Relaxed structures: I4/mcm Ba3TiS5(001) on Pca21 PtGeSe(010)

1 cell of Ba3TiS5(001) on 2 of PtGeSe(010), with [010] along [101]; the film is strained by +1.3% and +0.9% in the plane and −0.9% along its normal. The learned potential PET-MAD placed the film on the substrate, for up to three pairs of terminations. DFT then relaxed up to 6 Å on each side of the interface, with the rest of the substrate held and the rest of the film rigid, and the same atoms of each slab alone.

The interface (18 Ba, 32 Ge, 32 Pt, 30 S, 32 Se and 6 Ti atoms), relaxed in r2SCAN+rVV10:
150
Lattice="6.0099 6.0374 0 -6.0099 6.0374 0 0 0 60.48" pbc="T T F"
Se 0.707 3.715 7.292
Se -2.299 5.343 7.294
Se 3.711 5.343 7.294
Se 0.707 9.752 7.292
Pt 2.983 3.028 8.171
Pt -0.019 6.031 8.169
Pt 5.991 6.031 8.169
Pt 2.983 9.065 8.171
Ge -0.721 2.317 8.705
Ge -3.727 6.742 8.706
Ge 2.283 6.742 8.706
Ge -0.721 8.354 8.705
Ge -0.757 5.313 10.347
Ge 5.253 5.313 10.347
Ge 2.249 3.743 10.351
Ge 2.249 9.781 10.351
Pt -0.008 3.059 11.004
Pt -3.014 5.999 11.004
Pt 2.996 5.999 11.004
Pt -0.008 9.096 11.004
Se 0.676 0.713 11.748
Se 0.676 6.75 11.748
Se -2.325 8.344 11.75
Se 3.685 8.344 11.75
Se 0.693 3.721 13.426
Se -2.312 5.335 13.426
Se 3.698 5.335 13.426
Se 0.693 9.759 13.426
Pt 0.022 0.053 14.177
Pt 0.022 6.091 14.177
Pt -2.983 9.003 14.177
Pt 3.027 9.003 14.177
Ge -0.708 2.304 14.878
Ge -3.713 6.752 14.878
Ge 2.297 6.752 14.878
Ge -0.708 8.341 14.878
Ge -3.713 3.734 16.403
Ge 2.297 3.734 16.403
Ge -0.708 5.322 16.403
Ge -0.708 11.36 16.403
Pt 0.022 3.072 17.104
Pt -2.983 5.984 17.104
Pt 3.027 5.984 17.104
Pt 0.022 9.11 17.104
Se 0.693 0.703 17.856
Se 0.693 6.74 17.856
Se -2.312 8.354 17.856
Se 3.698 8.354 17.856
Se 0.693 3.721 19.518
Se -2.312 5.335 19.518
Se 3.698 5.335 19.518
Se 0.693 9.759 19.518
Pt 0.022 0.053 20.27
Pt 0.022 6.091 20.27
Pt -2.983 9.003 20.27
Pt 3.027 9.003 20.27
Ge -0.708 2.304 20.971
Ge -3.713 6.752 20.971
Ge 2.297 6.752 20.971
Ge -0.708 8.341 20.971
Ge -3.713 3.734 22.496
Ge 2.297 3.734 22.496
Ge -0.708 5.322 22.496
Ge -0.708 11.36 22.496
Pt 0.022 3.072 23.197
Pt -2.983 5.984 23.197
Pt 3.027 5.984 23.197
Pt 0.022 9.11 23.197
Se 0.693 0.703 23.948
Se 0.693 6.74 23.948
Se -2.312 8.354 23.948
Se 3.698 8.354 23.948
Se 0.671 3.727 25.63
Se -2.337 5.345 25.635
Se 3.687 5.339 25.612
Se 0.696 9.773 25.628
Pt 0.03 0.057 26.376
Pt -0.01 6.07 26.395
Pt -3.03 9.01 26.356
Pt 3.02 9.024 26.391
Ge -0.741 2.28 27.032
Ge 2.248 6.771 27.007
Ge -0.781 8.317 26.97
Ge -3.725 6.752 27.15
Ge 2.266 3.744 28.598
Ge -0.703 11.363 28.607
Ge -3.646 3.687 28.691
Ge -0.702 5.314 28.712
Pt 0.003 2.998 29.235
Pt 3.015 6.025 29.176
Pt 0.05 9.057 29.167
Pt -2.98 5.968 29.353
Se -2.219 8.409 29.963
Se -5.319 6.687 30.147
Se 0.786 6.729 30.11
Se 3.763 8.257 30.116
S -2.363 5.189 31.609
Ba 1.288 9.459 32.423
Ba -3.548 7.745 32.753
S -0.996 8.279 34.462
S -5.117 5.84 34.636
S 0.86 3.526 34.742
S 2.635 7.935 34.729
Ti 0.764 1.664 35.948
Ti 0.726 7.879 35.887
Ba -2.247 4.657 36.228
Ba 3.709 4.775 36.216
S 0.653 6.059 37.26
S -3.471 7.716 37.341
S -0.996 1.691 37.376
S 0.744 9.545 37.404
Ba 0.742 3.694 39.412
S -2.268 4.752 39.409
S 3.744 4.752 39.413
Ba -5.278 5.813 39.412
Ba -1.21 7.774 39.413
Ba 2.686 7.767 39.412
S -1.046 1.734 41.497
S 0.738 5.986 41.497
S -3.491 7.772 41.495
S 0.74 9.556 41.499
Ti 0.737 1.733 42.849
Ba -2.267 4.752 42.847
Ba 3.743 4.753 42.849
Ti 0.738 7.771 42.848
S 0.733 3.519 44.2
S -5.266 5.985 44.199
S -1.045 7.775 44.2
S 2.519 7.771 44.204
Ba -1.21 1.736 46.285
S -2.266 4.752 46.286
S 3.742 4.752 46.282
Ba 0.732 5.813 46.285
Ba -3.324 7.767 46.285
Ba 0.742 9.731 46.284
S 0.717 3.455 48.323
S -1.03 7.737 48.302
S -5.137 5.947 48.401
S 2.482 7.909 48.405
Ba 3.702 4.781 49.45
Ba -2.182 4.639 49.712
Ti 0.675 7.799 49.749
Ti 0.787 1.711 49.755
S 0.763 5.887 50.904
S -1.058 1.504 50.982
S -3.42 7.838 51.142
S 0.225 9.511 51.193
Ba -5.134 5.933 52.877
Ba -0.94 7.154 53.004
S -2.516 4.802 53.194

The strained slab of I4/mcm Ba3TiS5(001) alone (18 Ba, 30 S and 6 Ti atoms), relaxed in r2SCAN+rVV10:
54
Lattice="6.0099 6.0374 0 -6.0099 6.0374 0 0 0 34.56" pbc="T T F"
S -2.357 5.074 6.935
Ba 1.299 9.547 7.136
Ba -3.459 7.687 7.269
S -1.023 8.356 8.931
S -5.38 5.955 8.979
S 0.942 3.581 9.141
S 2.599 7.801 9.197
Ti 0.723 1.733 10.357
Ba -2.196 4.689 10.416
Ti 0.693 7.876 10.36
Ba 3.696 4.84 10.658
S 0.589 6.073 11.711
S -3.486 7.677 11.705
S -1.013 1.803 11.797
S 0.764 9.589 11.802
Ba 0.72 3.74 13.831
S -2.29 4.798 13.829
S 3.721 4.798 13.833
Ba -5.301 5.859 13.832
Ba -1.233 7.82 13.832
Ba 2.664 7.813 13.832
S -1.068 1.78 15.917
S 0.715 6.032 15.917
S -3.513 7.818 15.914
S 0.717 9.602 15.918
Ti 0.714 1.779 17.269
Ba -2.29 4.798 17.267
Ba 3.721 4.8 17.268
Ti 0.716 7.816 17.268
S 0.71 3.565 18.62
S -5.289 6.031 18.618
S -1.067 7.821 18.619
S 2.497 7.817 18.623
Ba -1.233 1.782 20.704
S -2.289 4.798 20.705
S 3.72 4.798 20.701
Ba 0.709 5.859 20.704
Ba -3.346 7.813 20.704
Ba 0.72 9.777 20.704
S 0.695 3.501 22.743
S -1.052 7.783 22.722
S -5.159 5.993 22.82
S 2.46 7.955 22.824
Ba 3.68 4.827 23.869
Ba -2.204 4.685 24.132
Ti 0.765 1.757 24.175
Ti 0.652 7.845 24.168
S 0.74 5.933 25.323
S -1.08 1.55 25.401
S -3.442 7.884 25.561
S 0.203 9.557 25.612
Ba -5.157 5.979 27.296
Ba -0.963 7.2 27.424
S -2.539 4.848 27.613
